Relaxed structures: In0.25Ga0.75As/Al0.0625Ga0.9375As on GaAs(001)

Each layer is strained to the substrate's lattice, and an alloy is one quasirandom cell.

A superlattice of the two layers (Al2As48Ga39In7), relaxed in r2SCAN:
96
Lattice="7.9917 0 0 0 7.9917 0 0 0 34.5457" pbc="T T T"
Ga 4.049 0.003 0.738
In 7.946 0.003 0.731
Ga 4.038 3.992 0.737
Ga 7.944 3.992 0.717
As 1.988 3.994 2.045
As 2.095 0.001 2.137
As 5.995 3.984 2.236
As 5.907 0.01 2.326
In 2.007 2.023 3.71
Ga 5.976 2.015 3.733
In 2.008 5.968 3.707
Ga 5.978 5.975 3.686
As 7.902 1.998 5.235
As 4.102 5.98 5.218
As 7.881 5.991 5.198
As 4.079 2.009 5.256
Ga 4.043 4.012 6.631
Ga 7.937 4.011 6.63
Ga 4.044 7.973 6.63
Ga 7.94 7.974 6.629
As 2.006 4.081 7.96
As 1.998 7.902 7.979
As 5.992 0.001 8.11
As 5.977 3.996 8.092
In 2.02 2.007 9.508
Ga 5.977 2.011 9.506
Ga 2.02 5.978 9.487
Ga 5.982 5.982 9.501
As 7.985 5.911 10.869
As 4.108 1.991 11.049
As 7.885 2.086 10.967
As 4.017 5.995 10.955
Ga 4.046 4.015 12.414
Ga 7.928 4.023 12.408
Ga 4.062 7.968 12.43
In 7.932 7.966 12.434
As 1.989 4.001 13.712
As 2.099 7.989 13.818
As 5.986 4.024 13.934
As 5.901 7.973 14.04
In 2.012 2.031 15.379
Ga 5.969 2.027 15.392
In 2.012 5.963 15.388
Ga 5.967 5.971 15.434
As 4.082 2.024 16.93
As 7.897 2.002 16.888
As 4.073 5.971 16.949
As 7.904 5.993 16.906
Ga 4.031 0.006 18.315
Al 7.958 0.005 18.298
Ga 7.953 3.993 18.308
Ga 4.028 3.993 18.359
As 1.994 0.005 19.683
As 1.984 3.993 19.702
As 6.001 0.003 19.755
As 6.003 3.994 19.776
Ga 1.995 1.995 21.119
Ga 1.995 5.998 21.113
Ga 5.995 1.994 21.166
Ga 5.995 5.999 21.161
As 3.984 1.998 22.548
As 0.01 5.997 22.548
As 3.984 5.994 22.544
As 0.01 1.996 22.551
Ga 0.005 0 23.955
Ga 3.99 0 23.955
Ga 0.005 3.997 23.955
Ga 3.99 3.997 23.955
As 1.995 0 25.365
As 5.996 0 25.358
As 1.998 3.996 25.368
As 5.994 3.996 25.361
Ga 1.995 1.996 26.771
Ga 5.998 1.996 26.772
Ga 1.995 5.996 26.771
Ga 5.997 5.996 26.772
As 0.004 1.994 28.19
As 3.993 1.987 28.171
As 0.004 5.998 28.189
As 3.993 6.005 28.171
Al 0.01 -0.001 29.606
Ga 3.991 -0.001 29.6
Ga 0.008 3.996 29.595
Ga 3.991 3.996 29.55
As 2.026 3.997 30.993
As 5.971 3.996 30.958
As 2.003 7.99 31.035
As 5.994 7.991 30.998
Ga 2.027 2.017 32.43
Ga 5.975 2.016 32.38
Ga 2.027 5.975 32.436
Ga 5.976 5.975 32.382
As 7.971 2.087 33.76
As 7.969 5.905 33.767
As 4.03 2 33.857
As 4.032 5.992 33.864
